Relaxed structures: amorphous SiO2/HfO2 with an oxide layer of 75% Ac and 25% Be

Each slab has the added oxide between SiO2 below and HfO2 above. Learned potentials melted, quenched and relaxed it. DFT then relaxed only its middle, for up to 12 steps.

A slab (Ac6Be2Hf24O107Si24), relaxed in r2SCAN:
163
Lattice="10.5 0 0 0 10.5 0 0 0 29" pbc="T T F"
O 7.79 6.24 5.201
O 10.41 6.859 5.191
O 4.939 6.402 5.253
O 6.233 4.165 5.426
O 9.533 4.225 5.532
O 2.525 7.428 5.576
O 0.733 9.463 5.563
O 2.498 0.951 5.741
O 10.414 1.648 5.848
O 7.831 2.153 5.823
Si 6.339 5.727 5.756
Si 9.263 5.832 5.784
Si 0.988 7.881 5.912
O 5.089 1.95 5.985
Si 1.001 0.464 6.189
Si 6.422 2.822 6.294
Si 9.294 2.764 6.257
Si 3.802 6.824 6.368
Si 3.625 1.691 6.653
O 2.949 3.075 7.14
O 4.55 7.909 7.333
O 3.467 5.588 7.402
O 6.349 5.993 7.363
O 9.305 6.053 7.408
O 0.857 7.606 7.514
O 0.977 0.293 7.795
O 1.061 4.887 7.751
O 7.126 8.416 7.838
O 3.947 0.714 7.886
O 9.174 3.035 7.881
O 6.599 3.22 7.881
Si 2.572 4.368 8.014
Si 0.24 6.236 8.144
Si 5.906 7.375 8.068
O 9.079 9.995 8.527
O 6.504 0.295 8.631
Si 7.905 3.385 8.858
Si 7.565 9.588 8.857
Si 5.011 0.757 9.133
Si 0.082 10.337 9.068
O 2.666 3.999 9.565
O 7.695 4.848 9.557
O 5.518 7.254 9.615
O 0.291 6.262 9.749
O 5.022 2.247 9.76
O 0.922 9.193 9.86
O 8.342 2.455 10.109
O 10.373 0.869 10.269
O 7.296 9.024 10.395
O 4.572 10.315 10.373
Si 6.242 7.885 10.916
Si 9.687 2.123 11.007
Si 2.073 3.685 11.041
O 5.45 4.566 10.959
Si 7.016 5.088 11.021
O 0.565 3.062 11.051
Si 4.969 3.021 11.179
Si 0.699 6.211 11.329
Si 1.31 9.015 11.417
O 6.998 6.624 11.565
O 1.738 7.467 11.61
O 3.391 2.969 11.741
O 1.835 5.095 11.79
O 5.054 8.369 11.949
Si 4.279 9.864 11.908
O 2.641 9.747 11.972
O 7.842 4.307 12.129
O 6.015 2.401 12.237
O 9.924 6.245 12.216
O 9.005 1.916 12.447
O 0.025 9.29 12.382
Be 7.585 2.871 12.689
O 4.75 0.086 13.228
Si 9.974 8.497 13.699
O 8.465 7.991 13.83
Ac 3.169 7.068 14.06
Ac 8.791 5.367 14.185
O 7.526 3.048 14.292
O 0.622 7.435 14.279
Ac 5.405 1.962 14.587
O 0.105 3.665 14.656
Ac 9.227 1.532 14.98
O 10.061 9.603 14.977
O 3.131 2.268 15.388
O 6.835 6.067 15.505
O 2.587 8.817 15.484
O 2.675 5.246 15.571
Hf 1.629 3.444 15.795
O 6.976 0.545 15.887
Ac 7.314 8.383 16.01
Hf 0.761 8.388 16.152
Be 5.699 5.809 16.432
O 4.571 6.925 16.382
O 0.673 1.68 16.536
O 9.601 7.162 16.613
Ac 3.283 0.388 17.031
O 5.145 4.76 17.494
Hf 3.352 5.835 17.546
O 8.92 4.572 17.631
O 1.601 7.065 17.602
O 5.429 9.657 17.645
O 8.662 1.843 17.705
O 5.177 1.967 17.744
O 1.445 4.439 17.651
O 1.207 9.645 17.72
O 8.758 9.817 17.767
Hf 6.861 0.781 17.991
Hf 10.329 5.867 18.021
Hf 10.413 0.819 18.252
O 2.073 1.627 18.699
O 7.003 7.611 18.715
Hf 5.375 3.552 19.148
O 3.613 7.268 19.072
Hf 8.592 3.405 19.219
Hf 1.747 8.467 19.327
Hf 5.243 8.543 19.27
Hf 1.562 3.335 19.397
O 10.266 7.409 19.371
Hf 8.626 8.616 19.358
O 6.929 2.214 19.478
O 10.287 2.259 19.615
O 3.42 4.388 19.56
O 3.369 9.729 19.68
O 6.921 4.69 19.765
O 10.426 4.751 19.797
O 10.445 9.932 19.841
O 6.91 9.974 19.784
O 1.662 3.504 21.416
O 5.16 3.503 21.416
O 8.661 3.503 21.417
O 1.659 8.754 21.417
O 5.161 8.754 21.419
O 8.661 8.754 21.419
O 1.662 0.779 21.612
O 5.163 0.778 21.611
O 8.661 0.778 21.616
O 1.664 6.029 21.609
O 5.16 6.028 21.612
O 8.662 6.027 21.615
Hf 3.412 4.914 21.901
Hf 6.91 4.915 21.901
Hf 10.413 4.915 21.9
Hf 3.411 10.166 21.901
Hf 6.911 10.165 21.905
Hf 10.412 10.164 21.903
Hf 5.162 2.249 22.999
Hf 8.661 2.25 23.001
Hf 1.663 2.251 22.999
Hf 1.663 7.499 22.999
Hf 5.161 7.499 23.001
Hf 8.662 7.499 23.002
O 3.413 1.103 23.425
O 6.911 1.102 23.43
O 10.412 1.102 23.426
O 3.411 3.543 23.372
O 6.907 3.542 23.371
O 10.412 3.541 23.37
O 10.415 6.35 23.425
O 3.412 6.352 23.428
O 6.91 6.353 23.425
O 3.408 8.793 23.371
O 6.911 8.792 23.377
O 10.412 8.789 23.374

A slab (Ac6Be2Hf24O107Si24), relaxed in r2SCAN:
163
Lattice="10.5 0 0 0 10.5 0 0 0 29" pbc="T T F"
O 8.519 3.264 5.148
O 7.074 5.351 5.077
O 4.987 6.878 5.237
O 9.658 9.838 5.269
O 0.181 1.954 5.417
O 0.359 4.674 5.429
O 10.15 7.222 5.44
O 5.812 2.971 5.516
O 2.232 6.563 5.507
O 7.643 7.976 5.518
O 3.707 4.437 5.552
Si 7.146 3.866 5.746
Si 6.57 6.749 5.728
Si 9.993 3.36 5.84
Si 3.713 6.039 5.9
Si 9.18 8.419 5.945
Si 0.732 6.16 6.009
Si 0.029 0.477 6.068
O 3.584 1.677 6.16
Si 4.358 3.107 6.249
O 1.559 10.446 6.277
Si 2.772 0.63 7.119
O 6.54 6.491 7.316
O 7.267 3.893 7.37
O 9.779 0.637 7.513
O 9.819 3.483 7.451
O 3.912 6.239 7.504
O 0.684 6.24 7.639
O 9.44 8.628 7.564
O 3.672 9.899 7.721
O 4.418 3.445 7.82
O 2.139 1.494 8.347
Si 8.556 4.02 8.325
Si 5.299 6.483 8.328
O 8.817 5.601 8.648
Si 9.726 9.904 8.589
Si 10.068 6.588 8.713
O 5.173 8.002 8.944
Si 4.156 9.257 9.22
Si 4.715 3.704 9.383
O 0.537 9.815 9.448
O 5.218 5.319 9.459
O 8.432 10.091 9.536
O 8.582 3.132 9.64
Si 2.172 2.058 9.862
O 2.786 8.738 9.893
O 5.891 2.91 10.031
O 0.714 2.719 10.078
O 3.268 3.242 10.065
O 10.359 7.207 10.073
O 4.799 10.239 10.372
Si 1.682 9.684 10.63
Si 9.774 2.798 10.744
O 2.252 0.737 10.817
Si 8.356 10.499 11.116
O 9.212 1.381 11.353
O 6.878 0.311 11.649
O 9.629 3.997 11.758
Si 5.239 0.22 11.917
O 1.227 9.053 11.988
O 8.93 9.262 11.957
Ac 6.908 3.193 12.12
Ac 9.879 6.368 12.364
O 4.976 1.689 12.52
O 4.747 9.652 13.099
Be 1.16 9.482 13.493
O 5.502 4.537 13.574
O 7.909 7.566 13.568
Si 8.682 8.969 13.573
O 8.224 4.968 13.724
O 0.857 0.529 13.855
O 0.866 5.554 14.016
Be 2.008 1.461 14.1
O 10.236 8.588 14.08
O 2.075 3.028 14.339
O 2.488 8.794 14.342
O 8.087 10.206 14.333
Si 3.776 9.767 14.485
O 3.326 0.824 14.581
O 7.563 2.594 14.725
Si 1.02 4.16 14.827
O 10.065 3.352 14.907
Si 8.502 3.889 14.893
Ac 6.355 6.257 14.947
Ac 4.718 2.838 14.958
Ac 9.746 0.733 15.587
O 4.627 9.536 15.91
Ac 0.747 7.47 15.997
O 8.181 4.765 16.225
O 1.353 4.711 16.305
O 4.846 4.864 16.306
O 1.151 9.739 16.548
O 8.976 8.908 16.941
O 6.601 0.735 17.91
Hf 4.825 10.116 17.866
O 3.157 0.884 17.986
O 10.025 3.37 18.028
O 10.072 5.988 18.04
O 3.116 3.532 18.113
O 6.492 3.455 18.068
O 6.65 6.015 18.072
O 2.87 6.086 18.071
Hf 4.811 4.733 18.249
O 10.024 0.535 18.255
Hf 1.3 4.537 18.302
Hf 8.27 4.54 18.264
Hf 8.142 9.838 18.403
Hf 1.563 10.095 18.374
O 6.207 8.781 18.563
O 3.405 8.914 18.715
O 1.021 8.291 19.155
Hf 6.518 2.047 19.602
Hf 10.024 2.028 19.635
Hf 3.156 2.142 19.649
Hf 2.873 7.223 19.618
Hf 6.675 7.181 19.637
Hf 10.009 7.089 19.675
O 8.445 8.358 19.742
O 1.3 3.135 19.821
O 8.283 3.145 19.82
O 4.839 3.29 19.928
O 4.839 0.675 20.001
O 4.769 6.251 19.967
O 8.222 0.64 20.118
O 1.365 0.657 20.133
O 8.3 5.821 20.069
O 1.26 5.883 20.121
O 3.042 1.815 21.761
O 6.547 1.812 21.761
O 10.045 1.815 21.764
O 3.042 7.066 21.763
O 6.547 7.063 21.758
O 10.048 7.064 21.758
O 3.046 4.537 21.957
O 6.545 4.535 21.951
O 10.046 4.535 21.96
O 3.044 9.788 21.96
O 6.546 9.784 21.954
O 10.044 9.787 21.955
Hf 1.294 0.402 22.247
Hf 4.796 0.4 22.243
Hf 8.296 0.402 22.245
Hf 8.296 5.65 22.241
Hf 1.296 5.652 22.246
Hf 4.795 5.651 22.242
Hf 3.045 3.064 23.347
Hf 6.545 3.064 23.344
Hf 3.044 8.314 23.348
Hf 6.546 8.313 23.344
Hf 10.044 8.313 23.344
Hf 10.045 3.064 23.35
O 1.295 1.769 23.721
O 4.795 1.768 23.715
O 8.296 1.769 23.72
O 1.293 7.019 23.721
O 4.797 7.017 23.716
O 8.296 7.019 23.714
O 1.296 4.212 23.774
O 4.796 4.21 23.769
O 8.291 4.212 23.771
O 1.292 9.462 23.772
O 4.796 9.459 23.77
O 8.294 9.461 23.771

A slab (Ac6Be2Hf24O107Si24), relaxed in r2SCAN:
163
Lattice="10.5 0 0 0 10.5 0 0 0 29" pbc="T T F"
O 1.726 0.815 5.154
O 8.563 4.352 5.208
O 8.873 7.211 5.288
O 9.904 9.843 5.276
O 4.494 1.259 5.353
O 7.326 1.817 5.478
O 9.898 2.016 5.513
O 2.766 3.223 5.536
Si 0.227 0.651 5.817
Si 2.967 1.622 5.847
O 5.592 3.574 5.76
O 6.58 5.995 5.817
Si 8.563 2.838 5.894
Si 8.208 5.837 5.864
Si 5.797 2.002 6.021
O 1.761 5.754 6.04
Si 9.53 8.482 6.103
Si 2.728 4.519 6.489
Si 5.654 4.928 6.625
O 0.451 7.987 6.657
O 4.114 5.325 6.751
Si 1.43 6.865 7.191
O 8.553 8.902 7.316
O 0.432 0.506 7.432
O 2.876 1.287 7.441
O 8.64 5.703 7.435
O 8.455 3.114 7.508
O 5.712 1.647 7.592
O 2.737 7.598 7.822
O 2.188 3.916 7.904
O 6.353 4.644 8.071
Si 7.969 4.474 8.282
Si 1.719 0.686 8.416
O 0.811 6.047 8.443
O 6.681 10.021 8.734
Si 8.082 9.222 8.814
Si 1.323 4.639 9.091
Si 5.358 1.848 9.162
O 2.114 9.758 9.166
Si 2.917 8.297 9.292
O 8.763 0.039 9.633
O 1.69 1.777 9.627
O 4.3 2.981 9.595
O 10.44 3.991 9.632
O 4.525 8.495 9.614
O 4.565 0.523 9.68
O 8.185 7.97 9.784
O 8.053 4.551 9.877
Si 5.508 9.736 9.85
O 6.739 1.922 10.089
Si 2.88 2.808 10.428
O 2.3 4.346 10.358
O 2.419 7.359 10.503
Si 7.656 0.655 10.687
Si 9.461 4.788 10.674
O 9.874 6.332 10.737
Si 9.261 7.813 11.055
O 10.345 8.973 11.111
O 6.494 9.99 11.157
O 2.896 2.087 11.823
Ac 1.013 0.44 11.867
O 8.354 1.113 12.049
O 9.268 4.23 12.148
Si 2.483 6.938 12.111
O 3.853 6.101 12.435
O 8.472 7.72 12.462
O 6.452 5.613 12.602
O 1.244 6.188 12.745
Ac 7.109 3.404 12.818
O 2.502 8.45 12.822
Si 5.135 5.937 13.442
O 0.244 1.721 13.859
Ac 8.147 9.687 13.888
Ac 9.747 6.16 13.951
O 0.083 8.772 14.098
Si 1.681 8.823 14.204
O 2.117 10.386 14.351
O 5.189 4.581 14.523
O 5.026 7.151 14.484
O 8.468 3.997 14.731
Be 1.181 0.972 14.816
O 5.924 10.092 14.787
Hf 9.836 2.734 15.372
O 2.191 7.822 15.408
O 8.562 1.192 15.492
O 0.641 4.453 15.514
Be 3.889 7.358 15.454
O 8.279 7.859 15.69
Si 5.213 9.82 16.148
O 1.03 1.473 16.245
O 3.534 3.308 16.469
Hf 5.069 4.652 16.498
O 3.579 6.046 16.468
O 4.198 8.582 16.491
O 4.422 0.588 16.817
Hf 1.981 4.703 16.833
Hf 2.701 1.594 17.336
O 6.381 9.493 17.344
Hf 2.432 7.999 17.529
Hf 7.838 7.969 17.505
O 9.24 3.24 17.559
O 6.425 6.12 17.606
Ac 7.793 1.078 17.683
O 6.357 3.343 17.652
O 1.224 6.378 17.77
O 1.516 3.191 18.046
O 1.967 9.911 18.023
O 8.993 6.425 18.209
O 9.207 9.295 18.234
Hf 7.976 4.667 18.32
O 4.3 4.731 18.723
O 3.759 7.639 18.994
O 3.779 1.796 19.071
O 9.48 1.198 19.346
Ac 4.684 9.969 19.302
Hf 0.073 2.907 19.421
Hf 5.295 6.414 19.414
Hf 0.249 10.066 19.371
Hf 5.222 3.039 19.461
Hf 0.104 6.242 19.503
O 6.394 1.343 19.833
O 9.297 4.526 19.798
O 6.49 8.032 19.799
O 0.976 8.139 19.84
O 6.616 4.719 19.939
O 1.353 1.214 19.951
O 1.295 4.748 19.994
O 0.094 2.948 21.56
O 5.344 2.948 21.566
O 0.092 6.449 21.561
O 5.342 6.45 21.566
O 0.092 9.947 21.561
O 5.341 9.949 21.567
O 2.623 2.949 21.759
O 7.871 2.949 21.763
O 2.621 6.448 21.76
O 7.87 6.452 21.764
O 2.62 9.949 21.76
O 7.869 9.949 21.764
Hf 1.509 1.199 22.044
Hf 1.51 4.697 22.044
Hf 6.76 4.699 22.05
Hf 1.508 8.198 22.044
Hf 6.758 1.2 22.052
Hf 6.756 8.2 22.053
Hf 9.347 2.948 23.148
Hf 9.345 6.449 23.147
Hf 9.345 9.948 23.148
Hf 4.095 2.947 23.15
Hf 4.093 6.447 23.15
Hf 4.092 9.948 23.151
O 0.14 1.199 23.515
O 5.389 1.198 23.523
O 0.141 4.696 23.515
O 5.39 4.698 23.52
O 0.14 8.199 23.518
O 5.388 8.198 23.525
O 2.948 1.199 23.573
O 8.2 1.2 23.576
O 2.949 4.698 23.574
O 8.201 4.701 23.575
O 2.947 8.198 23.572
O 8.2 8.201 23.576

A slab (Ac6Be2Hf24O107Si24), relaxed in r2SCAN:
163
Lattice="10.5 0 0 0 10.5 0 0 0 29" pbc="T T F"
O 9.453 1.031 5.222
O 2.692 1.472 5.235
O 0.976 9.902 5.214
O 9.105 8.671 5.421
O 3.424 9.337 5.407
O 3.265 4.152 5.457
O 4.354 6.725 5.481
O 8.498 3.562 5.604
Si 9.963 10.041 5.734
Si 2.359 10.477 5.829
O 0.69 3.065 5.853
O 5.934 4.643 5.892
O 8.193 6.123 5.948
Si 9.647 2.476 6.017
Si 2.338 2.895 5.985
Si 4.397 5.188 6.095
Si 4.208 8.184 6.228
Si 7.524 4.675 6.332
O 5.645 8.907 6.506
Si 8.807 7.499 6.554
O 10.143 7.243 7.417
O 9.979 10.101 7.356
O 2.252 0.192 7.462
O 2.799 2.696 7.542
O 9.347 2.107 7.58
O 3.351 7.867 7.581
O 7.481 0.161 7.708
O 3.961 5.355 7.664
O 7.769 8.031 7.661
Si 6.704 9.219 7.691
O 7.533 4.379 7.919
Si 9.003 0.622 8.137
Si 2.952 1.328 8.406
Si 3.072 6.487 8.416
O 1.5 6.109 8.549
O 4.458 0.77 8.67
Si 0.244 7.078 8.931
O 5.909 9.109 9.077
Si 7.181 4.434 9.525
O 0.465 8.582 9.563
O 9.311 0.241 9.674
O 2.293 1.538 9.826
Si 5.236 10.388 9.779
O 3.565 6.752 9.923
O 8.668 4.144 10.035
O 6.284 3.218 10.145
O 6.534 5.784 10.207
O 10.126 6.269 10.204
O 6.419 0.685 10.533
Si 10.191 9.652 10.527
O 0.026 2.441 10.647
O 4.147 9.77 10.803
Si 1.322 1.609 11.077
Si 9.316 3.317 11.22
Si 6.577 2.103 11.319
O 0.778 0.086 11.397
Si 3.199 6.44 11.45
O 1.802 5.689 11.691
Si 0.149 5.84 11.71
Si 6.013 6.18 11.734
O 9.286 9.023 11.679
O 8.154 2.339 11.845
O 5.77 7.828 11.888
O 4.464 5.586 12.024
Si 4.515 8.87 12.097
O 10.01 4.403 12.197
O 2.057 2.31 12.31
O 3.225 7.844 12.33
O 5.599 2.081 12.564
O 10.249 6.876 12.809
Be 9.151 7.896 12.801
O 6.96 5.68 12.893
O 4.873 9.944 13.243
Be 4.775 1.047 13.308
Ac 9.639 0.066 13.789
Si 2.274 2.392 13.939
O 8.458 8.343 14.052
O 3.619 1.509 14.23
O 7.48 0.355 14.629
O 1.065 1.565 14.633
O 2.254 3.832 14.651
Ac 3.089 6.146 14.971
Ac 6.344 8.698 15.078
O 8.7 2.857 15.241
Ac 7.54 4.987 15.155
O 3.882 8.304 15.247
O 1.074 6.959 15.617
O 0.293 9.852 15.744
Ac 2.79 10.206 15.842
Hf 7.427 1.592 16.097
O 5.61 6.354 16.179
O 6.105 3.133 16.258
O 5.532 0.134 16.434
Ac 0.26 3.177 16.588
O 9.408 5.309 16.666
Hf 0.098 6.785 17.241
O 9.143 1.184 17.3
O 9.118 8.426 17.518
Hf 10.384 10.064 17.627
O 1.462 1.137 17.738
O 1.475 5.234 17.749
O 1.271 8.517 17.94
O 7.005 4.954 18.026
O 6.411 8.459 18.029
O 6.89 1.479 18.152
Hf 5.742 3.263 18.235
Hf 5.605 6.522 18.165
O 4.363 4.674 18.445
Hf 5.53 10.38 18.374
O 3.632 9.889 18.587
O 4.417 1.784 18.781
O 3.826 7.028 18.935
O 9.378 3.236 19.178
O 9.341 6.645 19.315
Hf 2.56 1.36 19.392
Hf 2.6 5.126 19.356
Hf 8.137 8.383 19.353
Hf 8.387 1.494 19.492
Hf 8.347 4.949 19.525
Hf 2.486 8.441 19.485
O 9.3 10.167 19.487
O 1.897 3.229 19.842
O 6.82 6.694 19.934
O 6.873 3.225 19.986
O 1.527 6.701 20.036
O 6.801 10.181 19.982
O 1.551 10.228 20.051
O 2.796 1.462 21.606
O 8.047 1.461 21.607
O 2.796 4.955 21.604
O 8.045 4.958 21.608
O 2.794 8.461 21.601
O 8.044 8.459 21.606
O 0.268 1.464 21.802
O 5.518 1.457 21.795
O 0.266 4.96 21.8
O 5.517 4.953 21.8
O 0.267 8.461 21.802
O 5.516 8.455 21.798
Hf 1.386 3.212 22.09
Hf 6.636 3.206 22.088
Hf 1.381 6.71 22.085
Hf 6.632 6.705 22.089
Hf 1.382 10.212 22.088
Hf 6.633 10.207 22.088
Hf 4.05 1.455 23.189
Hf 9.299 1.461 23.193
Hf 4.047 4.953 23.189
Hf 9.298 4.958 23.192
Hf 4.045 8.455 23.186
Hf 9.295 8.459 23.192
O 2.755 3.21 23.565
O 5.197 3.202 23.614
O 8.004 3.209 23.565
O 10.447 3.212 23.618
O 2.751 6.71 23.557
O 5.192 6.704 23.613
O 8 6.712 23.564
O 10.443 6.708 23.614
O 2.752 10.207 23.561
O 5.194 10.206 23.611
O 8.002 10.209 23.564
O 10.444 10.211 23.613

A slab (Ac6Be2Hf24O107Si24), relaxed in r2SCAN:
163
Lattice="10.5 0 0 0 10.5 0 0 0 29" pbc="T T F"
O 9.097 1.572 5.046
O 8.231 4.339 5.135
O 7.171 6.848 5.136
O 8.261 9.441 5.192
O 0.413 10.182 5.436
Si 9.341 0.075 5.697
Si 8.939 3.014 5.838
O 5.529 4.785 5.807
Si 7.1 5.345 5.817
Si 7.196 8.347 5.824
O 5.653 8.899 5.842
O 3.192 10.084 5.787
O 5.599 0.946 6.021
O 10.487 3.394 6.349
O 2.897 3.779 6.26
Si 4.717 10.113 6.407
Si 1.708 10.411 6.419
O 1.726 1.472 6.858
O 7.702 2.66 6.862
Si 1.526 3.075 6.923
Si 4.393 4.19 6.865
Si 6.295 1.896 7.159
O 9.164 0.213 7.315
O 7.541 5.536 7.376
O 7.702 8.119 7.354
O 5.116 2.912 7.561
O 1.435 9.415 7.676
O 4.487 10.1 8.016
O 4.138 5.215 8.098
Si 7.386 6.855 8.32
O 6.744 0.899 8.35
O 1.603 3.578 8.456
Si 8.28 0.438 8.636
O 5.848 6.997 8.819
Si 1.49 9.604 9.304
Si 4.907 5.796 9.438
O 8.868 1.675 9.492
O 8.308 9.598 9.544
O 8.376 6.909 9.602
Si 4.353 10.322 9.608
O 1.574 8.05 9.76
O 2.777 10.399 9.842
O 0.365 0.148 9.861
Si 1.471 3.807 10.033
O 1.28 5.401 10.233
O 4.984 1.138 10.297
O 5.887 4.869 10.283
O 3.688 6.413 10.382
Si 10.097 1.422 10.545
O 0.16 2.99 10.548
Si 8.51 8.307 10.494
O 4.895 9.054 10.473
Si 2.098 6.773 10.603
O 2.674 3.156 10.905
Ac 7.99 4.31 11.404
O 9.815 8.181 11.358
O 7.238 8.383 11.504
Si 5.535 1.471 11.796
Si 5.759 8.956 11.818
O 6.857 2.31 11.901
O 9.583 1.209 12.013
O 1.887 7.06 12.18
Si 2.765 2.534 12.43
O 5.923 10.466 12.458
O 1.866 1.207 12.681
O 4.326 2.144 12.654
O 9.81 5.553 12.819
O 5.273 7.961 12.989
Hf 10.427 7.412 13.15
O 2.312 3.726 13.434
O 6.57 5.449 13.373
O 0.394 9.546 13.53
Ac 3.547 5.917 13.684
Ac 8.486 0.196 13.756
O 8.568 7.985 13.94
Si 1.383 0.252 13.95
O 8.37 3.507 13.973
Hf 6.718 7.364 14.366
Si 7.171 4.423 14.532
Ac 0.132 4.043 14.672
O 1.137 6.446 14.692
O 2.655 10.203 14.759
O 0.481 1.306 14.927
O 5.994 3.599 15.162
O 4.944 6.991 15.433
O 7.835 5.638 15.509
O 6.613 9.028 15.585
Be 4.664 3.287 15.832
O 7.493 1.172 15.982
O 3.767 4.527 16.04
O 9.486 9.856 16.018
Be 1.176 6.798 16.189
O 4.798 1.789 16.395
Ac 4.074 9.687 16.454
Hf 10.482 0.864 16.932
O 2.531 7.191 16.866
Si 6.336 1.793 16.961
Hf 7.829 9.755 17.032
O 10.389 6.521 17.061
O 9.96 2.763 17.162
Hf 4.328 6.059 17.178
Hf 8.41 6.232 17.36
O 1.693 0.266 17.782
O 6.655 3.121 17.819
O 6.322 6.056 17.777
O 6.346 0.447 18.027
O 1.609 3.69 18.18
O 7.899 8.01 18.168
O 9.028 0.245 18.437
O 4.584 7.997 18.431
O 8.725 4.983 18.837
Hf 10.281 3.618 19.01
O 3.639 5.429 19.031
Ac 1.712 7.273 19.218
Hf 6.221 7.489 19.404
Hf 7.097 3.869 19.64
O 3.464 1.991 19.67
Hf 2.018 0.674 19.762
Hf 7.526 0.699 19.826
O 8.671 2.53 19.78
Hf 2.708 3.846 19.758
O 0.897 5.206 20.146
O 0.834 2.197 20.199
O 1.186 9.343 20.229
O 6.511 9.338 20.203
O 6.211 2.151 20.283
O 6.242 5.649 20.291
O 2.238 0.433 21.878
O 7.49 0.44 21.884
O 2.24 3.937 21.879
O 7.49 3.931 21.884
O 2.239 7.435 21.883
O 7.489 7.435 21.884
O 4.962 0.436 22.074
O 10.211 0.434 22.073
O 4.962 3.934 22.077
O 10.212 3.936 22.076
O 4.963 7.434 22.078
O 10.211 7.435 22.077
Hf 0.826 2.186 22.36
Hf 6.079 2.185 22.37
Hf 0.827 5.686 22.365
Hf 6.076 5.684 22.367
Hf 0.827 9.185 22.363
Hf 6.077 9.186 22.365
Hf 3.49 0.433 23.463
Hf 8.742 0.435 23.468
Hf 3.49 3.933 23.466
Hf 8.742 3.934 23.468
Hf 3.491 7.434 23.467
Hf 8.741 7.434 23.467
O 2.196 2.186 23.833
O 7.447 2.188 23.847
O 2.196 5.685 23.84
O 7.447 5.686 23.84
O 2.196 9.189 23.838
O 7.447 9.188 23.838
O 4.637 2.183 23.892
O 9.89 2.184 23.889
O 4.638 5.683 23.892
O 9.889 5.685 23.891
O 4.637 9.184 23.889
O 9.889 9.185 23.891

A slab (Ac6Be2Hf24O107Si24), relaxed in r2SCAN:
163
Lattice="10.5 0 0 0 10.5 0 0 0 29" pbc="T T F"
O 8.393 4.509 5.14
O 8.244 7.063 5.13
O 7.973 9.884 5.215
O 0.347 5.81 5.351
O 7.394 2.097 5.482
O 5.726 4.216 5.615
O 3.001 4.612 5.644
Si 9.213 5.822 5.666
O 9.852 1.128 5.818
Si 7.237 3.66 5.919
Si 8.248 0.815 5.991
Si 8.273 8.459 5.971
O 0.649 3.451 6.062
Si 1.443 4.853 6.154
O 4.195 2.248 6.251
Si 4.308 3.884 6.338
O 9.821 8.393 6.408
Si 0.405 1.994 6.698
O 1.873 1.411 6.949
O 1.326 9.439 7.218
Si 3.43 1.327 7.339
O 9.158 5.789 7.293
O 7.431 8.527 7.387
O 3.8 10.243 7.443
O 7.784 0.582 7.544
O 7.485 3.846 7.531
O 1.698 5.361 7.685
Si 0.031 8.687 7.811
O 4.382 4.26 7.942
O 3.086 7.684 8.005
O 10.147 2.132 8.094
Si 2.68 9.255 8.066
Si 8.338 4.94 8.389
Si 7.905 9.722 8.425
Si 1.965 6.646 8.624
O 0.535 7.417 8.681
O 3.798 1.893 8.811
O 9.495 9.501 8.755
O 6.954 5.647 8.94
Si 5.54 4.783 9.088
Si 9.442 2.509 9.518
O 9.187 4.138 9.474
O 2.659 9.645 9.644
O 5.808 3.363 9.803
O 7.13 9.8 9.809
O 8.095 1.713 9.981
Si 4.651 2.276 10.104
O 2.23 6.143 10.125
O 4.862 5.7 10.244
O 0.01 2.245 10.639
Si 7.108 0.648 10.738
O 5.499 1.03 10.677
Si 2.259 9.822 11.201
O 3.7 2.75 11.3
O 0.936 8.905 11.312
O 1.915 0.839 11.519
Si 2.47 6.194 11.702
Si 5.329 6.233 11.709
O 6.59 7.261 11.717
Si 0.615 1.694 12.023
O 3.872 7.08 12.008
O 9.201 7.769 12.04
O 7.293 0.416 12.294
O 3.368 9.473 12.345
O 2.917 4.892 12.448
O 1.143 6.667 12.505
Si 0.239 8.058 12.485
O 1.312 3.027 12.642
Si 2.902 3.31 12.614
Si 7.911 6.989 12.695
O 8.239 5.397 12.815
O 5.614 5.182 12.879
O 10.182 0.931 13.011
Be 3.665 8.188 13.163
Ac 4.958 0.771 13.445
Be 6.96 4.865 13.562
O 3.666 2.783 13.89
O 0.305 8.68 13.939
O 7.661 7.527 14.186
Ac 8.621 10.088 14.257
O 3.693 7.868 14.597
Ac 10.146 5.139 14.781
O 6.224 9.761 14.988
O 7.072 4.624 15.062
O 8.56 2.015 15.248
O 1.062 3.296 15.439
O 3.616 0.302 15.493
O 5.687 2.016 15.709
Ac 5.685 6.929 15.854
Ac 1.861 9.083 15.915
O 0.444 6.782 16.2
Hf 7.269 3.101 16.313
O 9.937 10.485 16.337
Hf 10.293 2.099 16.363
Ac 3.333 2.821 16.465
Hf 5.289 10.488 16.591
O 9.296 4.003 16.738
O 4.838 4.752 17.205
O 1.493 1.266 17.376
O 4.791 8.723 17.491
O 7.052 0.687 17.652
O 2.244 7.765 17.957
O 6.749 6.572 18.124
O 9.495 8.365 18.107
O 4.424 1.013 18.152
O 9.355 1.978 18.186
Hf 0.459 6.855 18.183
Hf 9.03 10.431 18.222
O 7.342 3.836 18.305
O 0.726 4.801 18.278
Hf 9.294 3.973 18.907
Hf 5.663 4.869 18.948
O 2.82 3.022 19.028
Hf 1.818 1.185 19.308
Hf 7.943 7.626 19.325
Hf 3.72 8.36 19.311
Hf 5.94 0.932 19.399
O 9.268 6.037 19.379
O 2.53 9.915 19.518
O 10.479 0.079 19.632
O 7.747 9.732 19.62
O 5.402 2.899 19.809
O 4.511 6.386 19.773
Hf 1.859 4.465 19.917
O 0.458 2.894 20.055
O 1.354 6.542 20.154
O 5.114 9.736 20.178
O 6.842 7.11 20.926
O 8.646 4.043 21.144
O 9.172 8.129 21.093
O 3.444 4.579 21.413
O 6.075 1.197 21.521
O 5.972 4.644 21.531
O 3.511 8.048 21.537
Hf 9.869 10.109 21.487
O 3.461 1.199 21.572
O 8.782 1.301 21.55
Hf 0.02 6.668 21.738
O 0.69 4.671 21.755
Hf 4.951 2.925 21.908
Hf 5.057 6.459 21.938
Hf 10.119 2.869 22.015
O 0.762 1.012 22.08
O 0.783 8.616 22.285
Hf 4.858 10.138 22.251
Hf 7.633 7.88 22.61
O 5.657 8.407 22.74
Hf 7.544 4.572 22.933
O 8.936 6.304 22.946
O 8.372 9.78 23.049
Hf 7.412 1.259 23.086
Hf 2.238 4.674 23.058
Hf 2.337 1.395 23.219
Hf 2.478 8.021 23.195
O 3.584 2.995 23.448
O 6.305 3.011 23.416
O 6.506 6.246 23.436
O 3.663 6.287 23.457
O 1.208 6.43 23.499
O 8.78 2.928 23.568
O 1.107 3.004 23.62
O 3.039 9.976 23.643
O 5.795 0.316 23.826
